Relaxed structures: Pm-3m ThRh3(110) on Im-3m Fe(110)

1 cell of ThRh3(110) on 4 of Fe(110), with [001] along [1-10]; the film is strained by −1.4% and −1.4% in the plane and +1.4% along its normal. The learned potential PET-MAD placed the film on the substrate, for up to three pairs of terminations. DFT then relaxed up to 6 Å on each side of the interface, with the rest of the substrate held and the rest of the film rigid, and the same atoms of each slab alone.

The interface (24 Fe, 12 Rh and 4 Th atoms), relaxed in r2SCAN+rVV10:
40
Lattice="-3.2966 2.3311 0 -3.2966 -4.6621 0 0 0 35.84" pbc="T T F"
Fe -2.473 -3.497 6.873
Fe -3.297 -1.166 6.873
Fe -0.824 -1.166 6.873
Fe -1.648 1.165 6.873
Fe -4.121 -2.331 8.892
Fe -1.648 -2.331 8.892
Fe -2.473 0 8.892
Fe 0 0 8.892
Fe -2.473 -3.497 10.911
Fe -3.297 -1.166 10.911
Fe -0.824 -1.166 10.911
Fe -1.648 1.166 10.911
Fe -4.121 -2.331 12.927
Fe -1.649 -2.332 12.925
Fe -2.473 -0.001 12.927
Fe 0 -0.001 12.923
Fe -2.468 -3.49 14.921
Fe -0.83 -1.174 14.921
Fe -3.297 -1.168 14.963
Fe -1.649 1.163 14.954
Fe -3.296 2.327 16.849
Fe -4.944 -0.004 16.931
Fe -4.125 -2.337 17.075
Fe -2.47 0.004 17.075
Rh -5.812 -1.234 18.894
Rh -4.074 1.224 18.895
Rh -1.647 1.16 20.149
Th -3.295 -1.172 20.219
Rh -5.762 -1.165 21.692
Rh -4.124 1.151 21.692
Th -1.646 1.159 23.137
Rh -3.295 -1.173 23.178
Rh -5.766 -1.172 24.604
Rh -4.121 1.158 24.599
Th -3.294 -1.17 26.082
Rh -1.644 1.157 26.093
Rh -5.782 -1.197 27.584
Rh -4.103 1.178 27.594
Rh -3.297 -1.178 28.885
Th -1.641 1.157 28.948

The strained slab of Pm-3m ThRh3(110) alone (12 Rh and 4 Th atoms), relaxed in r2SCAN+rVV10:
16
Lattice="-3.2966 2.3311 0 -3.2966 -4.6621 0 0 0 23.04" pbc="T T F"
Rh -5.823 -1.246 6.535
Rh -4.065 1.24 6.536
Th -3.296 -1.169 7.612
Rh -1.648 1.162 7.778
Rh -5.75 -1.143 9.223
Rh -4.139 1.135 9.223
Rh -3.297 -1.169 10.65
Th -1.648 1.162 10.671
Rh -5.768 -1.169 12.111
Rh -4.123 1.161 12.107
Th -3.296 -1.167 13.59
Rh -1.646 1.161 13.601
Rh -5.784 -1.193 15.092
Rh -4.105 1.181 15.102
Rh -3.299 -1.175 16.392
Th -1.642 1.16 16.456

The interface (24 Fe, 12 Rh and 4 Th atoms), relaxed in r2SCAN+rVV10:
40
Lattice="-3.2966 2.3311 0 -3.2966 -4.6621 0 0 0 35.84" pbc="T T F"
Fe -2.473 -3.497 6.524
Fe -3.297 -1.166 6.524
Fe -0.824 -1.166 6.524
Fe -1.648 1.165 6.524
Fe -4.121 -2.331 8.543
Fe -1.648 -2.331 8.543
Fe -2.473 0 8.543
Fe 0 0 8.543
Fe -2.473 -3.497 10.562
Fe -3.297 -1.166 10.562
Fe -0.824 -1.166 10.562
Fe -1.648 1.166 10.562
Fe -4.122 -2.333 12.581
Fe -1.649 -2.332 12.582
Fe -2.473 -0.001 12.578
Fe 0 -0.001 12.583
Fe -5.772 -1.171 14.598
Fe -3.298 -1.169 14.596
Fe -4.12 1.165 14.597
Fe -1.651 1.16 14.601
Fe -6.586 -2.324 16.646
Fe -4.109 -2.317 16.629
Fe -4.941 0.002 16.597
Fe -2.504 -0.047 16.631
Rh -4.932 -3.485 18.598
Rh -4.155 1.11 18.783
Th -5.554 -0.871 19.523
Rh -2.919 -0.641 20.773
Rh -4.56 -2.962 21.148
Th -3.825 1.575 22.351
Rh -5.433 -0.699 22.479
Rh -4.642 -3.079 23.895
Rh -2.995 -0.747 23.894
Th -5.47 -0.754 25.332
Rh -3.814 1.586 25.37
Rh -2.953 -0.692 26.717
Rh -4.655 -3.097 26.84
Rh -5.43 -0.705 28.155
Th -3.724 1.716 28.438
Rh -3.1 -0.909 29.315

The strained slab of Pm-3m ThRh3(110) alone (12 Rh and 4 Th atoms), relaxed in r2SCAN+rVV10:
16
Lattice="-3.2966 2.3311 0 -3.2966 -4.6621 0 0 0 24" pbc="T T F"
Rh -4.759 -3.235 6.573
Th -5.335 -0.554 7.442
Rh -3.743 1.698 7.723
Rh -2.955 -0.685 9.022
Rh -4.56 -2.955 9.138
Rh -5.438 -0.699 10.469
Th -3.798 1.62 10.57
Rh -4.641 -3.069 12.007
Rh -2.994 -0.737 12.006
Th -5.468 -0.745 13.444
Rh -3.813 1.595 13.482
Rh -2.952 -0.682 14.828
Rh -4.653 -3.088 14.951
Rh -5.429 -0.695 16.266
Th -3.723 1.725 16.549
Rh -3.099 -0.9 17.427
